Relaxed structures: Fd-3m Mg2GeO4(110) on Fm-3m Rb2Te(110)

1 cell of Mg2GeO4(110) on 1 of Rb2Te(110), with [1-10] along [1-10]; the film is strained by +3.3% and +3.3% in the plane and −1.4% along its normal. The learned potential PET-MAD placed the film on the substrate, for up to three pairs of terminations. DFT then relaxed up to 6 Å on each side of the interface, with the rest of the substrate held and the rest of the film rigid, and the same atoms of each slab alone.

The interface (14 Ge, 28 Mg, 56 O, 12 Rb and 6 Te atoms), relaxed in r2SCAN+rVV10:
116
Lattice="6.0023 0 0 0 8.4885 0 0 0 50.4" pbc="T T F"
Rb 5.997 2.265 6.887
Rb 5.995 6.221 6.888
Te 2.992 4.243 7.017
Te 5.994 8.488 9.784
Rb 2.998 2.107 9.91
Rb 2.999 6.378 9.907
Rb 0 2.122 12.863
Te 3.001 4.244 12.863
Rb 0 6.366 12.863
Te 0 0 15.864
Rb 3.001 2.122 15.864
Rb 3.001 6.366 15.864
Te 3.022 4.217 18.745
Rb 5.994 6.286 18.759
Rb 0.037 2.122 19.012
Rb 2.874 6.622 21.374
Te 5.99 8.445 22.015
Rb 3.213 2.764 22.238
O 3.988 5.102 23.218
Mg 5.826 5.866 23.238
O 0.87 4.275 23.267
O 2.057 2.218 24.734
O 5.187 2.309 24.722
Ge 0.645 3.322 24.698
O 2.127 6.784 24.686
Ge 3.559 5.731 24.773
Mg 5.157 0.315 24.878
O 5.059 6.773 24.867
Mg 2.069 0.27 24.973
Mg 3.624 2.467 26.003
O 0.605 4.503 26.112
O 3.565 4.538 26.112
Mg 0.621 6.607 26.123
O 0.591 0.251 26.24
O 3.626 0.292 26.182
Ge 0.601 1.397 27.621
O 2.088 2.399 27.575
O 5.119 2.406 27.578
Mg 2.095 4.504 27.572
Mg 5.107 4.516 27.561
O 5.091 6.636 27.606
O 2.143 6.651 27.568
Ge 3.626 7.673 27.608
O 0.606 0.294 29.025
O 3.608 0.266 29.026
Mg 3.607 2.402 29.012
O 0.608 4.51 28.999
O 3.607 4.539 28.998
Mg 0.607 6.646 29.013
Mg 2.108 0.279 30.445
Mg 5.108 0.281 30.445
O 2.099 2.427 30.444
O 5.117 2.429 30.445
Ge 0.608 3.449 30.445
Ge 3.608 5.599 30.445
O 2.116 6.62 30.445
O 5.099 6.62 30.445
O 0.606 0.295 31.863
O 3.609 0.266 31.865
Mg 3.608 2.402 31.878
O 0.607 4.51 31.891
O 3.608 4.538 31.891
Mg 0.606 6.646 31.877
Ge 0.607 1.355 33.31
O 2.098 2.376 33.311
O 5.117 2.375 33.311
Mg 2.107 4.525 33.31
Mg 5.109 4.523 33.31
O 2.116 6.674 33.31
O 5.1 6.671 33.31
Ge 3.609 7.693 33.311
Mg 3.607 2.402 34.742
O 0.608 4.51 34.73
O 3.607 4.539 34.729
Mg 0.607 6.646 34.744
O 0.606 0.294 34.756
O 3.608 0.266 34.757
Mg 2.108 0.279 36.175
Mg 5.108 0.281 36.175
O 2.099 2.427 36.175
O 5.117 2.429 36.175
Ge 0.608 3.449 36.176
Ge 3.608 5.599 36.175
O 2.116 6.62 36.176
O 5.099 6.62 36.176
O 0.606 0.295 37.594
O 3.609 0.266 37.595
Mg 3.608 2.402 37.609
O 0.607 4.51 37.622
O 3.608 4.538 37.621
Mg 0.606 6.646 37.607
Ge 0.606 1.42 38.98
O 5.123 2.417 39.035
O 5.083 6.63 39.041
Ge 3.599 7.637 38.98
O 2.099 2.424 39.05
Mg 2.104 4.526 39.069
Mg 5.117 4.512 39.067
O 2.119 6.622 39.055
O 0.598 0.225 40.32
O 3.563 0.283 40.359
O 0.608 4.484 40.5
O 3.641 4.618 40.586
Mg 0.608 6.553 40.589
Mg 3.535 2.564 40.72
Mg 5.092 0.3 41.511
Mg 2.064 0.305 41.562
O 1.936 2.214 41.899
O 5.12 2.183 41.859
Ge 0.505 3.28 41.92
O 5.103 6.88 41.925
Ge 3.728 5.773 41.991
O 2.118 6.852 42.01
O 0.319 4.283 43.279
O 3.385 5.106 43.519
Mg 1.569 5.6 43.513

The strained slab of Fd-3m Mg2GeO4(110) alone (14 Ge, 28 Mg and 56 O atoms), relaxed in r2SCAN+rVV10:
98
Lattice="6.0023 0 0 0 8.4885 0 0 0 33.6" pbc="T T F"
O 3.822 5.101 6.591
Mg 5.645 5.604 6.6
O 0.884 4.272 6.819
Ge 3.478 5.766 8.121
O 5.09 6.851 8.109
O 5.269 2.215 8.21
Ge 0.701 3.281 8.191
O 2.108 6.879 8.184
O 2.09 2.183 8.252
Mg 2.118 0.299 8.603
Mg 5.144 0.305 8.55
Mg 3.673 2.564 9.395
O 3.57 4.615 9.526
Mg 0.601 6.558 9.531
O 0.603 4.487 9.607
O 0.61 0.228 9.793
O 3.648 0.282 9.755
Mg 2.096 4.514 11.049
Mg 5.109 4.525 11.045
Ge 0.604 1.421 11.135
O 2.089 2.417 11.072
O 5.115 2.424 11.059
O 2.13 6.633 11.067
O 5.094 6.622 11.054
Ge 3.615 7.636 11.135
O 0.603 0.294 12.518
O 3.605 0.266 12.518
Mg 3.604 2.402 12.504
O 0.605 4.51 12.491
O 3.604 4.539 12.49
Mg 0.604 6.646 12.505
Mg 2.105 0.279 13.937
Mg 5.105 0.281 13.937
O 2.095 2.427 13.936
O 5.114 2.429 13.937
Ge 0.605 3.449 13.937
Ge 3.605 5.599 13.937
O 2.113 6.62 13.938
O 5.096 6.62 13.937
O 0.603 0.295 15.356
O 3.606 0.266 15.357
Mg 3.605 2.402 15.37
O 0.604 4.51 15.384
O 3.604 4.538 15.383
Mg 0.603 6.646 15.369
Ge 0.604 1.355 16.802
O 2.095 2.376 16.803
O 5.114 2.375 16.803
Mg 2.104 4.525 16.802
Mg 5.106 4.523 16.802
O 2.113 6.674 16.802
O 5.097 6.671 16.802
Ge 3.606 7.693 16.803
O 0.603 0.294 18.248
O 3.605 0.266 18.249
Mg 3.604 2.402 18.234
O 0.605 4.51 18.222
O 3.604 4.539 18.221
Mg 0.604 6.646 18.236
Mg 2.105 0.279 19.667
Mg 5.105 0.281 19.668
O 2.095 2.427 19.667
O 5.114 2.429 19.667
Ge 0.605 3.449 19.668
Ge 3.605 5.599 19.667
O 2.113 6.62 19.668
O 5.096 6.62 19.668
O 0.603 0.295 21.086
O 3.606 0.266 21.087
Mg 3.605 2.402 21.101
O 0.604 4.51 21.114
O 3.604 4.538 21.113
Mg 0.603 6.646 21.1
Ge 0.603 1.42 22.472
O 2.096 2.424 22.542
O 5.12 2.417 22.527
O 2.116 6.622 22.547
O 5.08 6.63 22.533
Ge 3.596 7.637 22.472
Mg 2.101 4.526 22.561
Mg 5.114 4.512 22.559
O 0.595 0.225 23.812
O 3.56 0.283 23.852
O 0.605 4.484 23.992
O 3.638 4.618 24.078
Mg 0.604 6.553 24.081
Mg 3.532 2.564 24.212
Mg 5.089 0.3 25.003
Mg 2.061 0.305 25.054
O 1.933 2.214 25.391
O 5.117 2.183 25.352
Ge 0.502 3.28 25.413
O 5.099 6.88 25.418
Ge 3.724 5.773 25.483
O 2.115 6.852 25.502
O 0.316 4.283 26.772
O 3.382 5.106 27.011
Mg 1.566 5.6 27.006

The interface (14 Ge, 28 Mg, 56 O, 12 Rb and 6 Te atoms), relaxed in r2SCAN+rVV10:
116
Lattice="6.0023 0 0 0 8.4885 0 0 0 50.4" pbc="T T F"
Rb 5.997 2.265 6.976
Rb 5.995 6.221 6.977
Te 2.992 4.243 7.105
Te 5.994 8.488 9.872
Rb 2.998 2.107 9.999
Rb 2.999 6.378 9.995
Rb 0 2.122 12.951
Te 3.001 4.244 12.951
Rb 0 6.366 12.951
Te 0 0 15.952
Rb 3.001 2.122 15.952
Rb 3.001 6.366 15.952
Rb 5.99 6.115 18.667
Te 3.001 4.152 18.903
Rb 0.026 2.139 19.087
Te 5.802 8.232 21.623
Rb 2.798 6.254 21.788
Rb 2.996 2.239 22.448
O 0.213 3.557 23.348
O 0.266 7.513 23.442
Mg 0.135 5.439 23.729
Ge 3.168 4.693 24.735
O 1.607 1.477 24.789
O 4.728 1.482 24.767
Ge 0.168 2.548 24.789
O 1.691 5.917 24.873
O 4.628 5.945 24.871
Mg 1.589 7.964 25.032
Mg 4.779 7.972 25.015
Mg 3.175 1.651 26.135
O 0.163 3.703 26.213
O 3.171 3.692 26.31
Mg 0.171 5.846 26.346
O 3.18 7.973 26.267
O 0.174 7.946 26.386
O 1.657 1.585 27.7
O 4.689 1.585 27.698
Mg 1.679 3.698 27.686
Mg 4.663 3.699 27.688
O 1.698 5.849 27.723
O 4.65 5.847 27.724
Ge 3.175 6.876 27.713
Ge 0.172 0.592 27.767
Mg 3.172 1.59 29.144
O 0.173 3.698 29.132
O 3.172 3.727 29.131
Mg 0.172 5.834 29.146
O 3.173 7.942 29.159
O 0.171 7.97 29.158
O 1.663 1.615 30.577
O 4.682 1.617 30.577
Ge 0.172 2.637 30.578
Ge 3.173 4.787 30.578
O 1.681 5.807 30.578
O 4.664 5.808 30.578
Mg 1.673 7.955 30.578
Mg 4.673 7.957 30.578
Mg 3.173 1.59 32.011
O 0.172 3.698 32.024
O 3.172 3.726 32.024
Mg 0.171 5.834 32.01
O 3.174 7.942 31.997
O 0.171 7.971 31.996
Ge 0.172 0.543 33.443
O 1.663 1.564 33.443
O 4.682 1.563 33.444
Mg 1.672 3.713 33.443
Mg 4.674 3.711 33.443
O 1.681 5.862 33.443
O 4.665 5.859 33.442
Ge 3.174 6.881 33.443
Mg 3.172 1.59 34.875
O 0.173 3.698 34.863
O 3.172 3.727 34.862
Mg 0.172 5.834 34.876
O 3.173 7.942 34.89
O 0.171 7.97 34.889
O 1.663 1.615 36.308
O 4.682 1.617 36.308
Ge 0.172 2.637 36.309
Ge 3.173 4.787 36.308
O 1.681 5.807 36.309
O 4.664 5.808 36.309
Mg 1.673 7.955 36.308
Mg 4.673 7.957 36.308
Mg 3.173 1.59 37.742
Mg 0.171 5.834 37.74
O 3.174 7.942 37.728
O 0.171 7.971 37.727
O 0.172 3.698 37.755
O 3.172 3.726 37.754
Ge 0.171 0.568 39.161
O 1.665 1.566 39.157
O 4.679 1.567 39.158
Mg 1.634 3.645 39.16
Mg 4.711 3.644 39.159
O 1.737 5.843 39.225
O 4.606 5.841 39.227
Ge 3.172 6.941 39.194
O 0.17 7.922 40.521
O 3.173 3.656 40.558
O 0.171 3.764 40.584
Mg 0.171 5.857 40.599
O 3.173 7.917 40.722
Mg 3.173 1.592 40.793
Ge 3.177 5.024 41.591
O 1.588 1.57 41.993
O 4.755 1.572 41.995
Ge 0.172 2.629 42.09
O 1.744 5.816 42.07
O 4.608 5.819 42.072
Mg 1.51 8.081 42.052
Mg 4.839 8.082 42.057
O 0.175 7.485 43.315
O 0.171 3.7 43.429
Mg 0.176 5.586 43.404

The strained slab of Fd-3m Mg2GeO4(110) alone (14 Ge, 28 Mg and 56 O atoms), relaxed in r2SCAN+rVV10:
98
Lattice="6.0023 0 0 0 8.4885 0 0 0 33.6" pbc="T T F"
O 0.17 3.698 6.806
Mg 0.171 5.589 6.823
O 0.171 7.492 6.93
O 1.59 1.577 8.248
O 4.752 1.577 8.248
Ge 0.17 2.634 8.152
O 1.742 5.809 8.174
O 4.601 5.809 8.173
Mg 1.506 8.088 8.182
Mg 4.837 8.088 8.181
Ge 3.172 5.013 8.648
Mg 3.171 1.591 9.456
O 3.171 7.921 9.528
Mg 0.17 5.855 9.631
O 3.171 3.652 9.693
O 0.17 3.761 9.662
O 0.17 7.926 9.719
O 1.731 5.846 11.023
O 4.611 5.845 11.023
Ge 0.17 0.567 11.084
O 1.661 1.565 11.085
O 4.68 1.565 11.085
Mg 1.633 3.648 11.084
Mg 4.709 3.647 11.085
Ge 3.171 6.938 11.05
Mg 3.17 1.59 12.501
O 0.171 3.698 12.489
O 3.17 3.726 12.488
Mg 0.17 5.834 12.502
O 3.171 7.941 12.516
O 0.17 7.97 12.515
O 1.662 1.615 13.934
O 4.68 1.617 13.934
Ge 0.171 2.636 13.935
Ge 3.171 4.787 13.934
O 1.679 5.807 13.935
O 4.662 5.808 13.935
Mg 1.671 7.955 13.934
Mg 4.672 7.957 13.934
Mg 3.171 1.59 15.368
O 0.17 3.697 15.381
O 3.171 3.726 15.38
Mg 0.169 5.834 15.367
O 3.172 7.942 15.354
O 0.169 7.971 15.353
Ge 0.17 0.542 16.799
O 1.661 1.564 16.8
O 4.68 1.563 16.8
Mg 1.67 3.713 16.8
Mg 4.672 3.711 16.8
O 1.679 5.861 16.799
O 4.663 5.859 16.799
Ge 3.172 6.88 16.8
Mg 3.17 1.59 18.232
O 0.171 3.698 18.219
O 3.17 3.726 18.218
Mg 0.17 5.834 18.233
O 3.171 7.941 18.246
O 0.17 7.97 18.246
O 1.662 1.615 19.664
O 4.68 1.617 19.665
Ge 0.171 2.636 19.666
Ge 3.171 4.787 19.665
O 1.679 5.807 19.666
O 4.662 5.808 19.666
Mg 1.671 7.955 19.665
Mg 4.672 7.957 19.665
Mg 3.171 1.59 21.098
O 0.17 3.697 21.112
O 3.171 3.726 21.111
Mg 0.169 5.834 21.097
O 3.172 7.942 21.085
O 0.169 7.971 21.084
Ge 0.169 0.567 22.518
O 1.664 1.566 22.514
O 4.678 1.566 22.515
Mg 1.632 3.645 22.517
Mg 4.71 3.644 22.516
O 1.735 5.843 22.582
O 4.604 5.841 22.583
Ge 3.17 6.941 22.551
O 3.171 3.655 23.915
O 0.17 3.764 23.941
O 0.168 7.922 23.878
Mg 0.169 5.857 23.956
O 3.171 7.917 24.079
Mg 3.171 1.592 24.15
Ge 3.175 5.023 24.948
O 1.586 1.57 25.35
O 4.753 1.571 25.352
Ge 0.17 2.629 25.447
O 1.742 5.815 25.427
O 4.606 5.818 25.428
Mg 1.508 8.08 25.409
Mg 4.838 8.082 25.414
O 0.173 7.485 26.672
O 0.17 3.699 26.785
Mg 0.174 5.586 26.76
